Relaxed crystal structures

Tl2Se3 (C2/c), relaxed in r2SCAN+rVV10:
{"group": "C2/c", "cell": {"a": 12.504, "b": 6.335, "c": 7.446, "beta": 110.76}, "sites": [["Tl", "8f", 0.1103, 0.1723, 0.4721], ["Se", "4e", 0, 0.6442, 0.25], ["Se", "8f", 0.1869, 0.3373, 0.0649]]}

KPdTlP2 (P21/m), relaxed in r2SCAN+rVV10:
{"group": "P2_1/m", "cell": {"a": 7.72, "b": 5.561, "c": 5.941, "beta": 100.94}, "sites": [["K", "2e", 0.5748, 0.25, 0.2647], ["Tl", "2e", 0.1356, 0.25, 0.6646], ["Pd", "2e", -0.0237, 0.25, 0.1383], ["P", "4f", 0.793, 0.0585, 0.8064]]}

K2PdP2 (P21/m), no spin, relaxed in r2SCAN+rVV10:
{"group": "P2_1/m", "cell": {"a": 7.63, "b": 5.792, "c": 5.859, "beta": 102.76}, "sites": [["K", "2e", 0.5835, 0.25, 0.265], ["K", "2e", 0.1608, 0.25, 0.6686], ["Pd", "2e", 0, 0.25, 0.1221], ["P", "4f", 0.7754, 0.0599, 0.8233]]}

KPdTlP2 (Cmcm), relaxed in r2SCAN+rVV10:
{"group": "Cmcm", "cell": {"a": 6.223, "b": 12.783, "c": 6.214}, "sites": [["Tl", "4c", 0, 0.7947, 0.25], ["K", "4c", 0, 0.4038, 0.25], ["Pd", "4a", 0, 0, 0], ["P", "8g", 0.1733, 0.1172, 0.25]]}

CsPdTlP2 (Cmcm), relaxed in r2SCAN+rVV10:
{"group": "Cmcm", "cell": {"a": 6.914, "b": 12.74, "c": 6.208}, "sites": [["Tl", "4c", 0, 0.7974, 0.25], ["Cs", "4c", 0, 0.3991, 0.25], ["Pd", "4a", 0, 0, 0], ["P", "8g", 0.1562, 0.1176, 0.25]]}

CsPtTlP2 (Cmcm), relaxed in r2SCAN+rVV10:
{"group": "Cmcm", "cell": {"a": 6.964, "b": 12.375, "c": 6.474}, "sites": [["Tl", "4c", 0, 0.7992, 0.25], ["Cs", "4c", 0, 0.3999, 0.25], ["Pt", "4a", 0, 0, 0], ["P", "8g", 0.1562, 0.1142, 0.25]]}

Tl2TeSe2 (Imm2), relaxed in r2SCAN+rVV10:
{"group": "Imm2", "cell": {"a": 9.464, "b": 7.754, "c": 4.062}, "sites": [["Te", "2a", 0, 0, 0.05], ["Se", "4d", 0, 0.2565, 0.5172], ["Tl", "4c", 0.3025, 0, 0.5457]]}

Tl2TeS2 (Imm2), relaxed in r2SCAN+rVV10:
{"group": "Imm2", "cell": {"a": 9.562, "b": 7.347, "c": 3.991}, "sites": [["Te", "2a", 0, 0, 0.05], ["S", "4d", 0, 0.2571, 0.4592], ["Tl", "4c", 0.3061, 0, 0.5337]]}

Tl2SeS2 (Imm2), relaxed in r2SCAN:
{"group": "Imm2", "cell": {"a": 9.58, "b": 7.126, "c": 4.098}, "sites": [["Se", "2a", 0, 0, 0.09], ["S", "4d", 0, 0.2504, 0.4248], ["Tl", "4c", 0.3002, 0, 0.5165]]}

CsPdTlAs2 (Pmma), relaxed in r2SCAN:
{"group": "Pmma", "cell": {"a": 6.457, "b": 7.124, "c": 7.133}, "sites": [["Pd", "2a", 0, 0, 0], ["Tl", "2e", 0.25, 0, 0.6467], ["Cs", "2f", 0.25, 0.5, 0.7888], ["As", "4k", 0.25, 0.1686, 0.2123]]}

CsNiTlAs2 (Cmcm), relaxed in r2SCAN+rVV10:
{"group": "Cmcm", "cell": {"a": 7.305, "b": 12.574, "c": 6.099}, "sites": [["Tl", "4c", 0, 0.8132, 0.25], ["Cs", "4c", 0, 0.3874, 0.25], ["Ni", "4a", 0, 0, 0], ["As", "8g", 0.1654, 0.1043, 0.25]]}

CsPdTlAs2 (Imma), relaxed in r2SCAN:
{"group": "Imma", "cell": {"a": 7.295, "b": 5.938, "c": 16.017}, "sites": [["Pd", "4a", 0, 0, 0], ["Tl", "4e", 0, 0.25, 0.8375], ["Cs", "4e", 0, 0.25, 0.589], ["As", "8i", 0.1637, 0.25, 0.1036]]}

CsPdTlSb2 (Cmcm), relaxed in r2SCAN+rVV10:
{"group": "Cmcm", "cell": {"a": 7.425, "b": 13.475, "c": 6.685}, "sites": [["Tl", "4c", 0, 0.8204, 0.25], ["Cs", "4c", 0, 0.3907, 0.25], ["Pd", "4a", 0, 0, 0], ["Sb", "8g", 0.1876, 0.1172, 0.25]]}
